Relaxed structures: amorphous Ni60P25B15

A learned potential made each cell by melting and quenching, and DFT then relaxed it at 0 K.

A cell of the glass, with its volume free (15 B, 60 Ni and 25 P atoms), relaxed in r2SCAN:
100
Lattice="10.2821 0 0 0 10.2821 0 0 0 10.2821" pbc="T T T"
P 5.504 1.587 0.025
Ni 7.037 0.009 0.053
Ni 1.056 2.761 0.144
Ni 7.511 2.429 0.191
Ni 3.344 1.72 0.279
B 4.741 8.521 0.357
Ni 5.341 3.669 0.592
P 8.633 7.925 0.624
Ni 2.849 9.402 0.551
P 1.66 7.62 0.79
Ni 9.077 4.161 0.979
Ni 1.88 4.748 1.174
Ni 10.182 6.371 1.222
B 8.565 0.528 1.258
Ni 6.513 8.209 1.328
Ni 0.071 9.156 1.271
Ni 5.023 10.248 1.427
Ni 7.659 6.095 1.518
B 2.253 2.765 1.803
Ni 1.602 0.837 1.935
Ni 4.285 5.412 1.987
P 8.636 2.293 2.157
Ni 4.097 8.05 2.343
B 3.341 10.117 2.418
Ni 0.39 3.18 2.537
P 2.482 6.433 2.51
P 7.016 10.007 2.458
P 5.882 6.611 2.705
Ni 3.748 1.772 2.88
P 5.108 3.521 2.894
P 9.107 5.195 2.904
Ni 6.525 1.788 3.205
P 0.598 9.568 3.298
Ni 9.043 0.461 3.389
Ni 2.797 3.971 3.379
Ni 0.824 5.601 3.641
Ni 5.008 10.135 3.924
Ni 1.88 7.881 3.986
Ni 7.295 5.484 4.052
Ni 8.812 3.241 4.25
Ni 2.461 10.26 4.211
P 0.82 3.476 4.607
Ni 7.367 9.326 4.583
B 4.723 1.729 4.766
Ni 5.705 7.424 4.753
Ni 6.138 3.466 4.939
P 3.799 8.504 4.906
P 7.98 7.293 4.963
Ni 9.836 8.478 4.95
P 4.073 4.422 5.135
Ni 2.663 2.291 5.206
P 8.62 0.495 5.629
Ni 0.113 1.704 5.587
P 0.871 6.807 5.595
Ni 1.986 4.93 5.694
B 5.652 9.286 5.714
Ni 6.364 0.984 5.788
P 7.956 4.571 5.989
Ni 4.015 0.377 6.258
Ni 1.981 8.709 6.256
P 1.767 0.683 6.438
Ni 5.43 5.354 6.545
Ni 10.111 4.069 6.574
Ni 8.136 2.461 6.704
Ni 4.609 2.869 6.713
Ni 9.205 6.477 6.652
Ni 6.952 7.942 6.8
Ni 10.161 9.922 7.049
B 6.469 3.607 7.077
B 3.48 4.605 7.06
Ni 4.504 8.217 7.162
B 5.797 9.948 7.324
B 1.891 4.852 7.702
Ni 7.77 10.109 7.651
P 9.025 8.262 7.932
B 5.817 6.71 8.041
Ni 7.304 5.353 8.059
P 2.508 7.798 8.09
Ni 6.228 1.717 8.174
B 0.239 5.23 8.196
P 3.947 1.54 8.303
Ni 0.451 1.711 8.27
Ni 2.473 10.167 8.346
Ni 3.906 6.134 8.396
B 0.97 3.622 8.569
P 8.513 1.646 8.702
Ni 3.052 3.512 8.731
Ni 9.197 3.741 8.867
B 5.116 7.869 9.124
Ni 0.788 8.557 9.132
Ni 4.888 9.938 9.106
Ni 9.335 6.47 9.185
Ni 7.231 7.913 9.206
Ni 1.645 6.18 9.407
Ni 9.289 10.166 9.686
P 1.092 0.474 10.057
P 7.255 4.608 10.116
B 0.29 4.748 10.059
P 3.689 4.999 10.207
Ni 5.63 6.212 10.208

A cell of the glass, with its volume free (15 B, 60 Ni and 25 P atoms), relaxed in r2SCAN:
100
Lattice="10.2351 0 0 0 10.2351 0 0 0 10.2351" pbc="T T T"
P 7.464 6.36 0.436
Ni 7.917 1.519 0.48
Ni 1.02 3.522 0.463
Ni 2.939 5.273 0.693
P 0.037 1.511 0.782
P 0.86 5.815 0.789
P 3.886 7.27 0.844
Ni 9.123 4.931 0.894
Ni 5.433 5.679 1.077
Ni 2.93 1.462 1.225
B 6.075 1.879 1.24
Ni 1.331 9.889 1.197
Ni 3.855 9.412 1.367
Ni 4.58 3.264 1.451
Ni 7.227 3.569 1.735
Ni 6.463 10.112 1.737
P 10.171 8.329 1.822
B 4.721 1.041 1.95
Ni 9.204 0.088 2.125
P 2.439 3.37 2.128
Ni 2.03 7.233 2.192
Ni 9.424 2.691 2.421
B 7.718 1.494 2.623
Ni 7.331 6.147 2.638
Ni 9.991 6.358 2.822
B 8.842 4.61 2.873
Ni 4.58 7.489 2.911
P 5.622 4.485 2.991
P 6.563 8.31 3.008
P 2.615 10.112 2.994
Ni 3.543 5.136 3.09
Ni 1.173 1.504 3.246
Ni 5.939 2.173 3.362
Ni 4.756 10.169 3.689
B 9.221 1.091 3.876
B 9.461 9.583 3.952
Ni 7.435 10.123 4.026
Ni 1.644 3.802 4.089
P 1.639 5.992 4.073
Ni 7.335 4.109 4.257
B 10.036 4.722 4.278
B 8.568 5.787 4.252
B 7.741 1.932 4.441
Ni 8.165 7.786 4.427
Ni 2.719 8.445 4.44
P 4.126 6.479 4.785
Ni 9.749 2.778 4.933
P 0.521 8.542 4.897
Ni 4.791 4.155 5.049
Ni 2.774 0.652 5.064
P 4.666 1.804 5.123
B 1.433 2.132 5.184
Ni 5.556 8.219 5.194
Ni 0.206 0.404 5.43
Ni 10.129 6.533 5.385
B 7.988 2.703 5.9
Ni 8.709 4.763 6.143
Ni 2.38 6.476 6.138
P 7.368 9.263 6.085
Ni 6.562 1.202 6.153
Ni 3.04 2.775 6.227
P 3.842 9.387 6.169
B 3.28 4.689 6.401
P 6.528 4.751 6.38
Ni 1.028 4.288 6.461
Ni 9.392 8.548 6.696
Ni 1.73 8.974 6.72
Ni 4.852 6.107 6.772
Ni 7.242 6.933 6.829
B 9.433 3.025 6.985
Ni 0.924 1.875 7.075
Ni 4.911 3.771 7.548
P 9.277 6.43 7.485
Ni 5.62 9.559 7.479
Ni 7.456 3.188 7.702
P 0.053 0.041 7.803
Ni 3.352 0.413 7.942
P 5.295 1.606 7.942
Ni 8 10.227 7.95
P 2.397 7.334 8.202
Ni 2.808 5.138 8.303
P 5.671 7.498 8.318
P 1.531 3.339 8.506
Ni 9.769 4.436 8.542
Ni 9.413 2.064 8.784
Ni 6.397 5.479 8.862
Ni 0.425 6.684 9.108
Ni 1.387 9.01 9.147
Ni 3.519 2.594 9.215
Ni 8.116 7.797 9.169
Ni 3.939 8.506 9.284
Ni 1.457 1.233 9.39
P 4.538 4.531 9.627
Ni 6.036 2.873 9.696
P 8.093 3.582 9.787
B 2.981 0.011 9.927
P 7.187 9.686 9.945
Ni 9.435 9.99 9.881
Ni 5.086 0.597 9.958
B 9.982 8.125 10.181

A cell of the glass, with its volume free (15 B, 60 Ni and 25 P atoms), relaxed in r2SCAN:
100
Lattice="10.2215 0 0 0 10.2215 0 0 0 10.2215" pbc="T T T"
Ni 2.426 3.493 0.145
B 8.223 3.431 0.211
Ni 0.632 9.808 0.3
Ni 3.121 9.935 0.397
Ni 7.098 10.125 0.362
Ni 5.129 1.305 0.467
Ni 0.023 3.593 0.656
P 2.146 7.951 0.673
Ni 8.779 5.652 0.81
Ni 9.128 1.353 0.874
Ni 6.309 4.158 0.921
P 7.079 2.018 1.279
B 7.051 8.38 1.329
Ni 1.325 5.678 1.373
Ni 3.813 6.669 1.44
Ni 5.106 8.934 1.496
Ni 1.741 1.601 1.583
Ni 6.366 6.552 1.571
B 8.419 7.354 1.855
Ni 4.011 2.956 1.983
B 1.55 3.607 2.031
P 3.872 0.644 2.237
Ni 0.407 8.025 2.175
Ni 8.271 3.742 2.297
P 0.083 0.312 2.393
B 10.117 4.616 2.365
Ni 8.494 9.329 2.385
P 3.039 4.844 2.476
B 9.729 6.327 2.545
B 7.011 5.092 2.736
Ni 2.117 9.729 2.98
Ni 5.737 1.507 3.074
Ni 0.105 2.693 3.118
Ni 8.241 1.44 3.162
Ni 5.126 4.965 3.157
P 4.734 7.493 3.267
Ni 6.781 8.055 3.465
Ni 1.33 4.66 3.945
Ni 3.151 1.681 4.025
P 1.756 7.79 3.987
Ni 4.714 9.622 3.96
Ni 3.244 6.225 4.145
P 7.051 10.142 4.069
Ni 9.101 5.223 4.154
B 9.982 7.12 4.188
P 4.992 3.151 4.378
Ni 0.544 0.729 4.467
P 8.468 3.043 4.635
Ni 6.814 4.553 4.939
P 1.328 2.727 4.978
P 7.649 6.745 5.042
Ni 8.756 8.719 5.009
B 1.913 9.477 5.113
Ni 5.416 6.806 5.318
Ni 8.413 0.924 5.579
Ni 3.19 3.568 5.721
B 0.007 5.89 5.689
Ni 4.702 1.446 5.948
Ni 0.737 7.76 5.918
Ni 6.186 9.303 5.97
P 3.668 9.714 5.993
Ni 10.118 3.92 6.102
P 3.657 5.67 6.218
Ni 2.168 1.15 6.305
P 0.126 9.843 6.253
B 7.773 7.929 6.651
Ni 7.802 3.008 6.754
Ni 8.418 5.718 6.939
P 6.675 1.089 6.972
B 3.53 2.407 7.329
P 6.361 4.502 7.343
P 2.473 7.134 7.331
B 6.177 7.781 7.376
Ni 0.529 6.055 7.634
Ni 4.321 8.498 7.648
P 9.654 2.384 7.703
Ni 5.058 6.172 7.847
Ni 9.456 8.404 7.867
Ni 5.438 2.533 8.077
Ni 1.554 2.889 8.052
Ni 0.471 0.508 8.185
Ni 3.638 4.217 8.154
Ni 7.087 9.568 8.211
Ni 3.545 0.578 8.255
B 7.647 7.374 8.265
Ni 9.139 4.204 8.804
Ni 1.992 8.693 8.75
B 9.032 6.383 8.859
Ni 7.858 1.854 9.031
Ni 7.132 5.59 9.152
P 1.054 4.789 9.318
Ni 2.768 6.24 9.355
P 8.964 10.092 9.378
P 5.064 9.701 9.48
P 1.951 1.322 9.618
Ni 6.022 7.776 9.59
Ni 0.407 7.089 9.853
P 4.596 3.337 9.971
P 5.03 5.782 10.047
Ni 8.438 8.029 10.115

A cell of the glass, with its volume free (15 B, 60 Ni and 25 P atoms), relaxed in r2SCAN:
100
Lattice="10.2602 0 0 0 10.2602 0 0 0 10.2602" pbc="T T T"
Ni 6.887 6.759 0.387
Ni 8.811 0.797 0.602
Ni 2.467 1.816 0.585
Ni 8.797 4.824 0.62
Ni 2.436 5.918 0.552
Ni 8.322 8.697 0.555
Ni 5.076 5.124 0.713
P 0.229 2.098 0.777
P 2.695 8.127 0.794
B 8.255 2.878 0.98
P 4.913 0.732 1.245
Ni 4.617 2.895 1.401
Ni 4.763 7.676 1.405
B 6.472 3.832 1.523
P 0.483 5.521 1.496
Ni 0.377 9.352 1.548
Ni 6.82 1.774 1.791
Ni 9.348 7.049 2.091
P 1.582 0.733 2.321
Ni 9.898 3.469 2.405
Ni 7.259 5.526 2.415
P 7.999 10.046 2.358
B 7.845 3.517 2.609
P 5.214 6.097 2.823
Ni 7.05 8.032 2.928
Ni 3.633 1.162 2.982
Ni 2.874 8.25 2.982
P 3.45 3.518 3.109
Ni 1.779 4.887 3.128
Ni 5.865 0.046 3.189
Ni 9.807 0.955 3.158
B 5.006 8.436 3.194
P 0.598 8.234 3.365
Ni 5.917 3.625 3.523
B 8.339 6.543 3.843
Ni 1.557 2.447 3.934
B 4.028 9.601 4.037
Ni 7.787 2.061 4.124
B 0.368 4.149 4.303
Ni 8.52 4.446 4.292
Ni 0.114 6.228 4.292
Ni 2.028 10.144 4.341
P 2.435 6.577 4.356
B 9.771 2.667 4.498
Ni 4.071 5.149 4.487
Ni 8.162 9.882 4.564
P 5.758 1.695 4.697
Ni 6.466 6.185 4.697
B 7.701 7.913 4.824
Ni 3.885 2.713 5.04
Ni 5.801 8.689 5.05
B 9.15 1.254 5.314
Ni 3.295 8.357 5.417
Ni 10.204 8.576 5.422
B 2.42 1.472 5.52
Ni 4.318 0.414 5.811
Ni 8.518 6.569 6.052
Ni 0.604 2.146 6.244
P 7.395 4.646 6.177
Ni 10.113 4.64 6.193
Ni 6.911 0.78 6.343
P 1.18 10.187 6.351
P 0.547 6.756 6.452
P 3.797 4.203 6.617
Ni 2.831 6.285 6.59
P 4.851 7.5 6.649
P 7.782 8.813 6.626
Ni 8.418 2.738 6.721
Ni 9.365 0.168 6.93
Ni 5.523 5.491 6.921
Ni 3.198 2.08 7.347
B 5.302 1.159 7.487
Ni 5.669 9.237 7.69
Ni 9.488 8.069 7.926
B 2.286 10.218 7.864
B 4.017 0.162 8.025
P 0.219 3.509 7.992
Ni 3.297 8.421 8.013
Ni 2.291 4.403 8.195
Ni 8.238 4.887 8.217
Ni 7.08 7.23 8.216
P 7.049 1.792 8.301
Ni 0.274 5.757 8.414
Ni 4.639 3.92 8.623
Ni 0.883 1.438 8.731
Ni 7.782 9.983 8.722
P 2.23 6.676 8.776
P 6.201 5.34 9.045
B 2.868 0.963 9.132
Ni 9.006 2.687 9.319
Ni 4.725 1.639 9.408
P 9.933 9.715 9.409
P 8.844 6.662 9.625
P 6.286 8.669 9.836
Ni 1.833 9.663 9.784
Ni 6.695 3.314 9.881
Ni 4.308 9.52 10.009
Ni 0.562 7.541 10.11
Ni 0.951 3.93 10.212
P 3.24 3.904 10.256

A cell of the glass, with its volume free (15 B, 60 Ni and 25 P atoms), relaxed in r2SCAN:
100
Lattice="10.2354 0 0 0 10.2354 0 0 0 10.2354" pbc="T T T"
Ni 0.329 1.821 0.048
Ni 6.414 3.645 0.087
P 10.2 4.094 0.063
P 9.348 7.143 0.316
P 2.905 5.343 0.396
Ni 4.279 2.421 0.578
B 8.427 3.056 0.748
Ni 6.762 9.486 0.831
Ni 8.377 5.138 1.016
Ni 1.026 8.007 1.043
B 5.401 0.756 1.213
Ni 1.974 3.506 1.17
P 0.382 10.141 1.295
Ni 2.226 1.123 1.462
Ni 8.642 0.993 1.61
Ni 6.028 5.708 1.712
P 5.683 7.815 1.884
Ni 1.014 5.648 2.041
P 5.082 3.754 2.067
Ni 9.909 3.578 2.245
B 6.741 0.744 2.339
Ni 8.022 7.31 2.27
P 3.877 10.234 2.279
Ni 7.323 3.156 2.429
Ni 3.645 5.515 2.594
B 1.871 2.473 2.916
B 7.56 5.299 2.912
B 9.294 5.609 2.911
P 2.156 7.27 2.931
Ni 1.753 9.399 2.896
P 7.764 9.467 2.912
Ni 5.225 1.773 3.049
B 1.895 4.18 3.072
Ni 0.35 1.128 3.168
Ni 4.106 8.295 3.301
P 8.901 2.388 3.745
Ni 2.832 1.104 3.927
Ni 0.075 7.027 3.872
Ni 5.919 4.64 3.962
Ni 3.6 3.551 4.166
Ni 0.773 3.21 4.476
Ni 1.999 5.542 4.513
Ni 6.186 10.111 4.628
B 4.202 5.487 4.672
Ni 8.288 5.833 4.699
P 0.387 9.494 4.671
B 0.011 5.223 4.904
Ni 8.471 8.972 4.919
Ni 7.03 2.253 4.994
Ni 2.112 8.172 4.968
P 4.649 1.55 5.124
P 5.185 8.191 5.196
Ni 9.476 1.112 5.384
Ni 3.806 9.787 5.644
P 7.02 4.27 5.835
Ni 9.16 3.788 5.931
B 3.223 4.644 5.943
Ni 6.053 6.322 5.93
Ni 2.745 2.335 6.157
Ni 3.678 6.743 6.17
P 7.625 0.429 6.315
Ni 0.035 7.774 6.262
Ni 1.414 0.198 6.445
P 8.093 7.275 6.356
Ni 5.059 3.208 6.49
P 0.608 2.262 6.642
Ni 1.296 4.403 6.609
Ni 5.545 0.741 7.134
B 4.295 5.131 7.276
B 3.184 3.807 7.469
Ni 7.374 2.391 7.624
P 1.165 6.344 7.616
Ni 2.178 8.363 7.582
Ni 4.767 8.544 7.57
Ni 8.277 9.048 7.613
P 3.333 0.067 7.707
P 8.566 4.793 7.808
Ni 9.505 0.904 7.879
Ni 6.352 4.715 7.928
B 4.996 6.544 7.863
P 0.195 9.2 7.966
Ni 6.816 7.193 8.211
Ni 9.822 3.203 8.326
Ni 9.275 6.841 8.317
Ni 3.702 2.046 8.44
B 5.585 2.803 8.565
Ni 3.199 6.53 8.796
P 6.433 9.313 8.83
Ni 1.9 3.754 9.037
Ni 4.298 4.353 9.153
Ni 1.654 10.144 9.364
Ni 6.151 1.179 9.564
P 8.297 1.707 9.608
Ni 0.944 6.022 9.81
B 2.403 1.975 9.949
P 6.623 5.797 9.873
Ni 9.408 9.282 9.911
Ni 5.128 7.755 9.962
P 2.858 8.336 9.962
Ni 3.971 0.051 10.115

A cell of the glass, with its volume free (15 B, 60 Ni and 25 P atoms), relaxed in r2SCAN:
100
Lattice="10.27 0 0 0 10.27 0 0 0 10.27" pbc="T T T"
Ni 4.098 3.37 0.166
B 1.081 6.534 0.159
Ni 3.715 9.781 0.275
P 7.227 1.023 0.362
B 0.51 0.322 0.528
Ni 2.892 5.711 0.604
B 1.794 9.418 0.587
Ni 8.256 9.441 0.646
Ni 0.679 4.655 0.661
Ni 0.115 8.246 0.709
Ni 8.361 4.849 0.792
P 6.623 8.097 0.847
Ni 1.04 2.272 0.925
P 6.136 4.139 0.918
B 9.842 6.317 1.072
B 2.476 3.879 1.296
Ni 5.746 2.129 1.682
Ni 6.292 6.169 1.813
Ni 9.188 1.059 1.855
P 9.578 3.366 1.931
Ni 2.403 8.037 1.907
P 4.2 0.559 2.084
Ni 8.466 7.306 2.067
P 4.127 6.722 2.166
Ni 5.01 8.749 2.177
Ni 4.348 4.572 2.294
Ni 1.078 10.143 2.442
Ni 3.132 2.419 2.574
P 9.254 9.227 2.688
Ni 9.528 5.305 2.943
Ni 1.306 3.913 3.091
P 7.1 2.192 3.348
P 1.205 1.767 3.675
P 7.548 6.051 3.696
Ni 5.456 0.608 3.822
Ni 7.917 0.246 3.914
Ni 9.364 2.449 3.9
Ni 2.96 6.801 4.035
Ni 5.593 7.253 3.982
P 2.017 8.785 4.002
Ni 2.926 0.528 4.117
Ni 5.194 3.069 4.179
P 3.269 4.189 4.159
P 0.747 5.78 4.463
Ni 8.157 8.027 4.456
Ni 7.605 4.038 4.62
Ni 10.172 9.657 4.645
P 6.274 9.193 4.814
Ni 4.032 8.933 5.265
B 8.897 1.057 5.413
Ni 6.983 1.908 5.606
Ni 0.989 7.62 5.581
Ni 6.565 5.901 5.734
B 8.859 2.933 5.821
P 4.422 6.663 5.811
Ni 0.418 1.864 5.852
Ni 2.523 5.4 5.885
Ni 0.062 4.304 5.974
Ni 3.648 3.078 6.071
P 5.791 3.892 6.113
P 3.639 0.848 6.189
B 9.482 8.448 6.16
Ni 9.114 6.506 6.326
Ni 7.946 9.664 6.323
Ni 1.625 9.952 6.351
B 9.864 0.062 6.565
Ni 5.559 0.1 6.794
Ni 5.974 8.026 6.814
P 1.928 3.832 7.202
Ni 7.915 4.218 7.152
Ni 8.63 1.623 7.376
P 1.946 8.124 7.533
Ni 2.205 1.757 7.637
P 6.476 1.837 7.75
P 7.289 6.554 7.73
B 8.492 8.123 7.735
B 0.302 1.045 7.831
Ni 3.889 7.23 7.893
P 9.981 5.282 7.959
Ni 3.37 9.845 8.115
Ni 5.212 3.559 8.208
Ni 0.213 3.08 8.46
Ni 0.114 7.371 8.475
Ni 1.902 5.566 8.589
P 5.237 8.988 8.746
Ni 7.362 9.809 8.67
Ni 0.786 9.682 8.93
B 8.738 4.475 9.124
P 4.155 5.324 9.084
B 9.185 8.865 9.21
Ni 5.345 0.983 9.397
B 1.158 1.37 9.368
Ni 7.47 2.924 9.442
Ni 6.594 5.291 9.353
Ni 9.33 1.176 9.683
P 3.123 1.549 9.695
Ni 2.311 7.87 9.692
Ni 8.256 7.15 9.88
B 9.426 3.207 10.237
Ni 4.774 7.32 10.219
